Relaxed structures: Fm-3m HfO2(110) on Fm-3m BaO(100)

5 cells of HfO2(110) on 6 of BaO(100), with [1-11] along [01-3]; the film is strained by +3.9% and −2.1% in the plane and +0.5% along its normal. The learned potential PET-MAD placed the film on the substrate, for up to three pairs of terminations. DFT then relaxed up to 6 Å on each side of the interface, with the rest of the substrate held and the rest of the film rigid, and the same atoms of each slab alone.

The interface (42 Ba, 55 Hf and 152 O atoms), relaxed in r2SCAN+rVV10:
249
Lattice="3.9007 7.8013 0 -7.8013 7.8013 0 0 0 51.2" pbc="T T F"
Ba 0 3.9 6.755
Ba -3.901 7.8 6.755
Ba 0 7.8 6.755
Ba 3.9 7.8 6.755
Ba -3.901 11.701 6.755
Ba -0.001 11.701 6.755
O -1.955 5.843 6.893
O 1.946 5.843 6.893
O -5.856 9.743 6.893
O -1.955 9.743 6.893
O 1.945 9.743 6.893
O -1.955 13.644 6.893
O -0.007 3.905 9.427
O -3.908 7.806 9.427
O -0.007 7.806 9.427
O 3.893 7.806 9.427
O -3.908 11.706 9.427
O -0.007 11.706 9.427
Ba -1.947 1.954 9.485
Ba -5.848 5.855 9.485
Ba -1.947 5.855 9.485
Ba 1.953 5.855 9.485
Ba -5.848 9.755 9.485
Ba -1.947 9.755 9.485
Ba 0 0 12.265
O -1.95 1.95 12.265
Ba -3.901 3.901 12.265
Ba 0 3.901 12.265
O -5.851 5.851 12.265
O -1.95 5.851 12.265
O 1.95 5.851 12.265
Ba -3.901 7.801 12.265
Ba 0 7.801 12.265
O -5.851 9.752 12.265
O -1.95 9.752 12.265
Ba -3.901 11.702 12.265
O 0 0 15.023
Ba -1.95 1.95 15.023
O -3.901 3.901 15.023
O 0 3.901 15.023
Ba -5.851 5.851 15.023
Ba -1.95 5.851 15.023
Ba 1.95 5.851 15.023
O -3.901 7.801 15.023
O 0 7.801 15.023
Ba -5.851 9.752 15.023
Ba -1.95 9.752 15.023
O -3.901 11.702 15.023
Ba 0 0 17.782
O -1.95 1.95 17.782
Ba -3.901 3.901 17.782
Ba 0 3.901 17.782
O -5.851 5.851 17.782
O -1.95 5.851 17.782
O 1.95 5.851 17.782
Ba -3.901 7.801 17.782
Ba 0 7.801 17.782
O -5.851 9.752 17.782
O -1.95 9.752 17.782
Ba -3.901 11.702 17.782
O -0.133 3.889 20.345
O 0.115 7.934 20.325
Ba -1.871 5.833 20.429
O -3.862 7.853 20.539
Ba 1.944 9.715 20.455
Ba -5.83 9.8 20.513
Ba -1.885 9.766 20.517
O -3.815 11.722 20.513
Ba -1.98 13.671 20.497
O 3.787 7.724 20.618
O -0.094 11.782 20.556
Ba 1.875 5.793 20.724
O -0.88 6.117 22.837
O -6.45 10.269 22.884
Ba -3.044 7.407 23.215
Ba -0.734 3.762 23.355
Ba -7.391 7.997 23.511
Ba -4.444 10.987 23.918
Ba 0.722 7.572 23.96
Ba -1.002 11.838 23.959
O -5.255 6.99 24.143
O -2.11 9.449 24.183
O 1.067 10.395 24.204
O -4.742 13.643 24.196
O -3.025 7.083 25.926
O -0.582 2.387 25.997
O -4.284 9.318 26.045
O -2.382 13.165 26.017
O -1.749 4.641 26.052
O -7.335 7.702 26.065
O 0.014 8.619 26.105
O -5.535 11.688 26.085
O 1.087 6.168 26.166
Hf -5.156 7.254 26.187
Hf -2.066 8.955 26.241
O -0.998 10.93 26.221
Hf -4.437 13.571 26.232
Hf 1.164 10.435 26.276
Hf 0.296 4.187 26.593
Hf -0.081 1.061 27.684
Hf -2.454 5.81 27.654
O -4.508 6.007 27.734
Hf -4.81 10.437 27.719
Hf 0.608 7.413 27.775
O 1.783 9.145 27.8
Hf -1.745 12.074 27.751
O 2.848 6.853 27.945
O -1.451 7.605 27.869
O -5.723 8.381 27.936
O -2.643 9.98 27.941
O -3.812 12.244 27.859
O 0.91 2.908 28.047
O -3.251 3.766 27.97
O -0.31 5.327 28.093
O 0.125 0.618 29.758
O -2.252 5.338 29.777
O 0.921 6.895 29.786
O -0.264 9.221 29.794
O -4.57 9.988 29.765
O -1.436 11.542 29.764
O -2.596 13.88 29.802
O -1.066 2.981 29.915
Hf -3.078 3.159 29.927
O 2.057 4.561 29.9
O -3.415 7.673 29.853
Hf -5.432 7.821 29.929
Hf -2.295 9.358 29.918
Hf -4.639 14.053 29.92
Hf 0.032 4.677 29.998
Hf -0.327 1.524 31.63
O 0.644 3.482 31.63
O -3.639 4.247 31.63
O -0.518 5.807 31.63
Hf -2.668 6.205 31.63
O -4.817 6.603 31.63
O 2.602 7.367 31.63
Hf 0.453 7.765 31.63
O -1.697 8.163 31.63
O -5.979 8.928 31.63
O 1.424 9.723 31.63
O -2.858 10.488 31.63
Hf -5.008 10.885 31.63
Hf -1.887 12.446 31.63
O -4.037 12.844 31.63
O -0.908 2.687 33.42
Hf -3.058 3.084 33.42
Hf 0.063 4.644 33.42
O -2.087 5.043 33.42
O 1.034 6.603 33.42
O -3.248 7.367 33.42
Hf -5.398 7.765 33.42
O -7.548 8.163 33.42
O -0.128 8.928 33.42
Hf -2.277 9.325 33.42
O -4.427 9.723 33.42
O -1.306 11.284 33.42
O -5.589 12.048 33.42
O -2.468 13.608 33.42
Hf -4.618 14.006 33.42
Hf -0.327 1.524 35.21
O 0.644 3.482 35.21
O -3.639 4.247 35.21
O -0.518 5.807 35.21
Hf -2.668 6.205 35.21
O -4.817 6.603 35.21
O 2.602 7.367 35.21
Hf 0.453 7.765 35.21
O -1.697 8.163 35.21
O -5.979 8.928 35.21
O 1.424 9.723 35.21
O -2.858 10.488 35.21
Hf -5.008 10.885 35.21
Hf -1.887 12.446 35.21
O -4.037 12.844 35.21
O -0.908 2.687 37
Hf -3.058 3.084 36.999
Hf 0.063 4.644 36.999
O -2.087 5.043 37
O 1.034 6.603 37
O -3.248 7.367 37
Hf -5.398 7.765 36.999
O -7.548 8.163 37
O -0.128 8.928 37
Hf -2.277 9.325 36.999
O -4.427 9.723 37
O -1.306 11.284 37
O -5.589 12.048 37
O -2.468 13.608 37
Hf -4.618 14.006 36.999
Hf -0.327 1.524 38.789
O 0.644 3.482 38.79
O -3.639 4.247 38.79
O -0.518 5.807 38.79
Hf -2.668 6.205 38.789
O -4.817 6.603 38.79
O 2.602 7.367 38.79
Hf 0.453 7.765 38.789
O -1.697 8.163 38.79
O -5.979 8.928 38.79
O 1.424 9.723 38.79
O -2.858 10.488 38.79
Hf -5.008 10.885 38.789
Hf -1.887 12.446 38.789
O -4.037 12.844 38.79
Hf -3.042 3.053 40.437
Hf 0.079 4.613 40.437
Hf -5.382 7.733 40.437
Hf -2.262 9.294 40.437
Hf -4.602 13.975 40.437
O -1.955 4.78 40.525
O 1.166 6.34 40.525
O -7.416 7.901 40.525
O -4.295 9.461 40.525
O -1.175 11.021 40.525
O -0.798 2.464 40.683
O -3.138 7.144 40.683
O -0.018 8.705 40.683
O -5.479 11.825 40.683
O -2.358 13.386 40.683
O 0.302 4.161 42.454
O -5.159 7.282 42.454
O -2.038 8.842 42.454
O 1.082 10.403 42.454
O -4.379 13.523 42.454
O -4.017 5.001 42.583
O -0.896 6.561 42.583
O 2.224 8.122 42.583
O -6.357 9.682 42.583
O -3.237 11.242 42.583
Hf -0.625 2.117 42.824
Hf -2.965 6.798 42.824
Hf 0.155 8.358 42.824
Hf -5.306 11.479 42.824
Hf -2.185 13.039 42.824
Hf -3.383 3.729 44.034
Hf -0.263 5.29 44.034
Hf 2.858 6.85 44.034
Hf -5.723 8.41 44.034
Hf -2.603 9.97 44.034
O -1.239 3.341 44.341
O 1.881 4.901 44.341
O -3.579 8.022 44.341
O -0.459 9.582 44.341
O -2.799 14.263 44.341
O 0.002 0.86 44.425
O -2.338 5.54 44.425
O 0.782 7.101 44.425
O -4.679 10.221 44.425
O -1.558 11.781 44.425

The strained slab of Fm-3m HfO2(110) alone (55 Hf and 110 O atoms), relaxed in r2SCAN+rVV10:
165
Lattice="3.9007 7.8013 0 -7.8013 7.8013 0 0 0 32" pbc="T T F"
O 0.001 0.871 6.8
O -2.339 5.552 6.8
O 0.781 7.112 6.8
O -4.68 10.233 6.8
O -1.559 11.793 6.8
O -1.238 3.349 6.882
O 1.883 4.909 6.882
O -3.578 8.03 6.882
O -0.458 9.59 6.882
O -2.798 14.271 6.882
Hf -3.382 3.737 7.186
Hf -0.262 5.297 7.186
Hf 2.859 6.857 7.186
Hf -5.723 8.418 7.186
Hf -2.602 9.978 7.186
Hf -0.621 2.116 8.392
Hf -2.962 6.797 8.392
Hf 0.159 8.357 8.392
Hf -5.302 11.477 8.393
Hf -2.182 13.038 8.393
O -4.009 4.991 8.646
O -0.889 6.551 8.645
O 2.232 8.111 8.645
O -6.349 9.671 8.646
O -3.229 11.232 8.645
O 0.312 4.151 8.753
O -5.149 7.271 8.753
O -2.029 8.831 8.753
O 1.092 10.392 8.753
O -4.369 13.512 8.753
O -0.797 2.467 10.535
O -3.138 7.148 10.535
O -0.017 8.709 10.535
O -5.478 11.829 10.535
O -2.357 13.389 10.535
O -1.956 4.787 10.686
O 1.164 6.347 10.686
O -7.417 7.907 10.686
O -4.297 9.467 10.686
O -1.176 11.028 10.686
Hf -3.044 3.062 10.762
Hf 0.076 4.622 10.762
Hf -5.385 7.742 10.762
Hf -2.264 9.303 10.762
Hf -4.605 13.983 10.762
Hf -0.332 1.537 12.419
O 0.639 3.495 12.42
O -3.643 4.26 12.42
O -0.523 5.82 12.42
Hf -2.672 6.217 12.419
O -4.822 6.616 12.42
O 2.598 7.38 12.42
Hf 0.448 7.778 12.419
O -1.701 8.176 12.42
O -5.984 8.94 12.42
O 1.419 9.736 12.42
O -2.863 10.501 12.42
Hf -5.013 10.898 12.419
Hf -1.892 12.459 12.419
O -4.042 12.857 12.42
O -0.913 2.699 14.21
Hf -3.062 3.097 14.209
Hf 0.058 4.657 14.209
O -2.091 5.055 14.21
O 1.029 6.616 14.21
O -3.253 7.38 14.21
Hf -5.403 7.778 14.209
O -7.552 8.176 14.21
O -0.133 8.94 14.21
Hf -2.282 9.338 14.209
O -4.432 9.736 14.21
O -1.311 11.296 14.21
O -5.593 12.061 14.21
O -2.473 13.621 14.21
Hf -4.622 14.019 14.209
Hf -0.332 1.537 15.999
O 0.639 3.495 16
O -3.643 4.26 15.999
O -0.523 5.82 15.999
Hf -2.672 6.217 15.999
O -4.822 6.616 16
O 2.598 7.38 15.999
Hf 0.448 7.778 15.999
O -1.701 8.176 16
O -5.984 8.94 15.999
O 1.419 9.736 16
O -2.863 10.501 15.999
Hf -5.013 10.898 15.999
Hf -1.892 12.459 15.999
O -4.042 12.857 16
O -0.913 2.699 17.789
Hf -3.062 3.097 17.789
Hf 0.058 4.657 17.789
O -2.091 5.055 17.79
O 1.029 6.616 17.79
O -3.253 7.38 17.789
Hf -5.403 7.778 17.789
O -7.552 8.176 17.79
O -0.133 8.94 17.789
Hf -2.282 9.338 17.789
O -4.432 9.736 17.79
O -1.311 11.296 17.79
O -5.593 12.061 17.789
O -2.473 13.621 17.789
Hf -4.622 14.019 17.789
Hf -0.332 1.537 19.579
O 0.639 3.495 19.579
O -3.643 4.26 19.579
O -0.523 5.82 19.579
Hf -2.672 6.217 19.579
O -4.822 6.616 19.579
O 2.598 7.38 19.579
Hf 0.448 7.778 19.579
O -1.701 8.176 19.579
O -5.984 8.94 19.579
O 1.419 9.736 19.579
O -2.863 10.501 19.579
Hf -5.013 10.898 19.579
Hf -1.892 12.459 19.579
O -4.042 12.857 19.579
Hf -3.046 3.065 21.226
Hf 0.074 4.626 21.226
Hf -5.387 7.746 21.226
Hf -2.266 9.306 21.226
Hf -4.607 13.987 21.226
O -1.959 4.793 21.314
O 1.161 6.353 21.314
O -7.42 7.913 21.314
O -4.3 9.474 21.314
O -1.179 11.034 21.314
O -0.802 2.477 21.473
O -3.143 7.157 21.473
O -0.022 8.717 21.473
O -5.483 11.838 21.473
O -2.363 13.398 21.473
O 0.297 4.174 23.243
O -5.163 7.295 23.243
O -2.043 8.855 23.243
O 1.078 10.415 23.243
O -4.383 13.536 23.243
O -4.021 5.014 23.373
O -0.901 6.574 23.373
O 2.22 8.135 23.373
O -6.362 9.695 23.373
O -3.241 11.255 23.373
Hf -0.629 2.13 23.613
Hf -2.97 6.811 23.613
Hf 0.151 8.371 23.613
Hf -5.31 11.491 23.613
Hf -2.19 13.052 23.613
Hf -3.388 3.742 24.824
Hf -0.267 5.302 24.824
Hf 2.853 6.863 24.824
Hf -5.728 8.423 24.824
Hf -2.607 9.983 24.824
O -1.244 3.354 25.13
O 1.877 4.914 25.13
O -3.584 8.035 25.13
O -0.464 9.595 25.13
O -2.804 14.276 25.13
O -0.002 0.872 25.215
O -2.343 5.553 25.215
O 0.778 7.114 25.215
O -4.683 10.234 25.215
O -1.563 11.794 25.215
